Relaxed crystal structures

ZnSi2Te (I-42d), relaxed in HSE06+D3:
{"group": "I-42d", "cell": {"a": 5.735, "c": 11.526}, "sites": [["Si", "8d", 0.2101, 0.25, 0.125], ["Zn", "4a", 0, 0, 0], ["Te", "4b", 0, 0, 0.5]]}

Zn2TeSe (I-42d), relaxed in HSE06+D3:
{"group": "I-42d", "cell": {"a": 5.829, "c": 11.648}, "sites": [["Zn", "8d", 0.226, 0.25, 0.125], ["Se", "4a", 0, 0, 0], ["Te", "4b", 0, 0, 0.5]]}
